Relaxed structures: Hf2V2C3

Films of Hf2V2C3 with (001) faces were cut to different thicknesses. Each has the bulk's composition, and bare surfaces. Indices refer to the conventional cell of the ordered crystal (C2/m). The in-plane lattice was held at the bulk's, and all atoms relaxed.

The (001) surface of Hf2V2C3 (C2/m), 5.0 Å film, relaxed in PBEsol:
7
Lattice="5.5416 -0.0007 0 -0.8836 3.0027 0 0 0 16.4241" pbc="T T F"
V 2.515 0.739 6.6
C 3.222 2.579 6.808
Hf -0.355 1.526 7.432
C 1.509 0.443 8.212
Hf 2.49 2.363 8.992
C 4.455 1.31 9.616
V 0.503 0.147 9.824

The (001) surface of Hf2V2C3 (C2/m), 10.0 Å film, spin-polarized, relaxed in PBEsol:
14
Lattice="5.5416 -0.0007 0 -0.8836 3.0027 0 0 0 21.406" pbc="T T F"
V 2.54 0.746 6.59
C 3.241 2.584 6.82
Hf -0.36 1.524 7.477
C 1.526 0.448 8.173
Hf 2.454 2.352 9.036
C 4.428 1.302 9.512
V 0.516 0.151 9.934
V 4.012 1.179 11.471
C 0.099 0.028 11.894
Hf 1.19 1.98 12.37
C 3.001 0.882 13.233
Hf 4.004 2.809 13.929
C 0.403 1.749 14.586
V 1.988 0.584 14.816

The (001) surface of Hf2V2C3 (C2/m), 14.9 Å film, spin-polarized, relaxed in PBEsol:
21
Lattice="5.5416 -0.0007 0 -0.8836 3.0027 0 0 0 26.3878" pbc="T T F"
V 2.538 0.746 6.592
C 3.239 2.583 6.82
Hf -0.357 1.525 7.473
C 1.525 0.447 8.177
Hf 2.455 2.352 9.038
C 4.43 1.302 9.509
V 0.511 0.149 9.93
V 4.02 1.182 11.478
C 0.102 0.028 11.895
Hf 1.186 1.979 12.416
C 3.018 0.887 13.194
Hf 3.967 2.797 13.972
C 0.394 1.746 14.493
V 2.016 0.592 14.91
V -0.016 1.625 16.458
C 1.607 0.471 16.878
Hf 2.698 2.424 17.35
C 4.512 1.326 18.211
Hf 0.853 0.249 18.915
C 1.914 2.193 19.568
V 3.498 1.028 19.796
